Relaxed point defects in YO2 (C2/m)

Each is one defect in a periodic cell, named by the atoms that it adds and removes. Nearby atoms may have rearranged, and its site needn't be the most stable one. Unless it was free, the lattice is the bulk crystal's, which may come from another functional.

One interstitial H atom (HO44Y22, charge +1), relaxed in HSE06:
67
Lattice="7.3857 0 -6.1978 0.6874 7.502 -6.1499 9.36 1.8755 6.078" pbc="T T T"
Y 9.055 7.639 -10.92
O 8.329 5.655 -9.644
O 10.433 7.461 -8.998
O 7.077 5.648 -8.896
Y 6.28 3.766 -7.583
Y 9.614 5.65 -7.58
Y 6.284 7.535 -7.59
Y 12.982 7.523 -7.618
O 8.476 3.766 -7.088
O 11.806 5.646 -7.1
O 8.475 7.535 -7.092
O 5.086 5.652 -7.012
O 1.772 7.485 -6.974
O 6.239 0.061 -5.281
O 9.628 1.905 -5.304
O 6.328 3.755 -5.296
O 9.632 5.659 -5.309
O 6.332 7.549 -5.301
O 12.982 7.518 -5.329
O 2.977 5.654 -5.055
Y 5.077 1.922 -4.762
Y 8.504 3.78 -4.779
Y 11.819 5.643 -4.814
Y 15.154 7.527 -4.821
Y 8.503 7.55 -4.785
Y 5.337 5.655 -4.744
H 2.994 5.694 -4.086
O 11.007 3.78 -3.493
O 7.653 5.659 -3.5
O 14.35 5.652 -3.502
O 11.017 7.522 -3.483
O 4.302 0.028 -3.435
O 7.666 1.927 -3.445
O 4.341 3.812 -3.448
O 4.358 7.49 -3.449
O 6.379 1.902 -2.766
O 13.089 1.896 -2.792
O 3.041 3.815 -2.778
O 13.075 5.659 -2.794
O 9.748 7.527 -2.76
O 9.752 3.789 -2.747
O 6.437 5.647 -2.69
Y 8.95 1.902 -1.451
Y 12.274 3.78 -1.487
Y 12.285 7.527 -1.531
Y 2.248 1.891 -1.401
Y 5.592 3.768 -1.422
Y 8.917 5.654 -1.45
O 11.124 1.885 -0.96
O 14.449 3.789 -0.976
O 4.416 1.896 -0.905
O 7.774 3.76 -0.922
O 11.128 5.705 -0.893
O 7.782 7.53 -0.913
O 8.955 1.906 0.839
O 12.259 3.764 0.813
O 8.906 5.623 0.846
O 5.583 3.763 0.868
Y 11.13 1.879 1.337
Y 4.431 1.89 1.398
Y 7.75 3.757 1.372
Y 11.033 5.547 1.363
O 6.979 1.897 2.697
O 10.32 3.746 2.685
O 12.391 1.892 3.356
O 9.045 3.762 3.389
Y 8.234 1.899 4.701

One interstitial H atom (HO44Y22, atomic moments summing to 0.9 μB), loosely relaxed in HSE06:
67
Lattice="7.3857 0 -6.1978 0.6874 7.502 -6.1499 9.36 1.8755 6.078" pbc="T T T"
Y 9.064 7.354 -10.905
O 8.351 5.568 -9.59
O 4.982 7.451 -9.578
O 7.068 5.594 -8.902
O 10.465 7.419 -8.943
Y 6.266 3.738 -7.565
Y 9.651 5.597 -7.591
Y 6.295 7.5 -7.582
Y 12.967 7.472 -7.624
O 5.095 5.622 -7.05
O 11.82 5.594 -7.09
O 8.491 7.468 -7.096
O 8.458 3.717 -7.029
O 1.752 7.505 -6.979
O 9.823 1.862 -5.298
O 6.249 3.781 -5.271
O 2.924 5.583 -5.265
O 9.653 5.637 -5.308
O 6.34 7.482 -5.288
O 12.963 7.48 -5.336
O 16.294 9.314 -5.342
Y 8.383 3.868 -4.76
Y 5.096 5.639 -4.762
Y 11.832 5.595 -4.801
Y 8.515 7.507 -4.798
Y 15.13 7.463 -4.828
Y 5.167 1.856 -4.678
H 9.27 1.854 -4.444
O 8.03 1.862 -3.733
O 11.075 3.742 -3.483
O 14.373 5.607 -3.505
O 11.019 7.494 -3.49
O 4.298 3.762 -3.436
O 7.679 5.651 -3.443
O 4.356 7.488 -3.448
O 9.784 3.797 -2.805
O 6.39 5.611 -2.766
O 13.103 5.61 -2.786
O 9.756 7.498 -2.756
O 13.144 1.86 -2.736
O 3.034 3.725 -2.71
O 6.231 1.856 -2.596
Y 8.892 1.861 -1.561
Y 12.312 3.732 -1.451
Y 12.29 7.492 -1.48
Y 2.244 1.854 -1.424
Y 5.615 3.717 -1.436
Y 8.972 5.62 -1.446
O 11.115 1.862 -0.977
O 14.503 3.738 -0.939
O 7.811 3.759 -0.947
O 11.151 5.605 -0.94
O 7.771 7.47 -0.921
O 4.393 1.858 -0.847
O 8.94 1.872 0.817
O 12.315 3.714 0.836
O 8.97 5.617 0.843
O 5.659 3.743 0.862
Y 11.118 1.855 1.314
Y 11.153 5.579 1.348
Y 4.605 1.864 1.423
Y 7.829 3.748 1.351
O 6.987 1.867 2.669
O 10.328 3.724 2.664
O 12.377 1.859 3.35
O 9.06 3.734 3.389
Y 8.231 1.862 4.71

One interstitial H atom (HO44Y22, charge -1), relaxed in HSE06:
67
Lattice="7.3857 0 -6.1978 0.6874 7.502 -6.1499 9.36 1.8755 6.078" pbc="T T T"
Y 9.135 7.603 -10.941
O 8.898 5.657 -9.734
O 10.489 7.619 -8.909
O 6.717 5.649 -8.788
Y 6.27 3.877 -7.637
Y 9.604 5.656 -7.613
Y 6.271 7.424 -7.634
Y 12.996 7.522 -7.598
O 8.48 3.784 -7.077
O 11.811 5.641 -7.104
O 8.485 7.529 -7.072
O 5.031 5.649 -6.923
O 6.293 0.045 -5.27
O 9.651 1.917 -5.31
O 6.32 3.782 -5.286
O 3.028 5.658 -5.331
O 9.637 5.655 -5.286
O 6.326 7.519 -5.278
O 12.988 7.513 -5.305
Y 5.123 1.927 -4.788
Y 8.48 3.784 -4.787
Y 11.824 5.642 -4.807
Y 8.483 7.532 -4.785
Y 5.165 5.655 -4.75
Y 15.205 7.53 -4.691
H 2.413 5.661 -3.96
O 4.259 0.118 -3.486
O 7.682 1.919 -3.454
O 4.356 3.761 -3.45
O 11.019 3.762 -3.489
O 14.299 5.56 -3.55
O 7.677 5.652 -3.454
O 11.012 7.527 -3.489
O 4.37 7.547 -3.43
O 6.395 1.885 -2.767
O 13.099 1.899 -2.798
O 9.749 3.771 -2.766
O 13.06 5.638 -2.787
O 9.742 7.536 -2.766
O 3.098 3.687 -2.715
O 6.423 5.644 -2.702
Y 12.29 3.774 -1.482
Y 12.294 7.53 -1.459
Y 2.254 1.905 -1.402
Y 8.958 1.897 -1.446
Y 5.583 3.741 -1.431
Y 8.918 5.666 -1.443
O 14.454 3.774 -0.985
O 1.064 0.038 -0.867
O 4.422 1.879 -0.902
O 11.145 1.899 -0.933
O 7.776 3.766 -0.922
O 11.102 5.65 -0.942
O 7.787 7.54 -0.918
O 8.964 1.904 0.845
O 12.292 3.778 0.802
O 5.588 3.753 0.855
O 8.94 5.636 0.854
Y 11.097 5.584 1.329
Y 4.451 1.874 1.371
Y 11.155 1.889 1.351
Y 7.767 3.763 1.366
O 6.988 1.903 2.688
O 10.33 3.765 2.662
O 12.387 1.91 3.366
O 9.049 3.782 3.362
Y 8.24 1.914 4.709
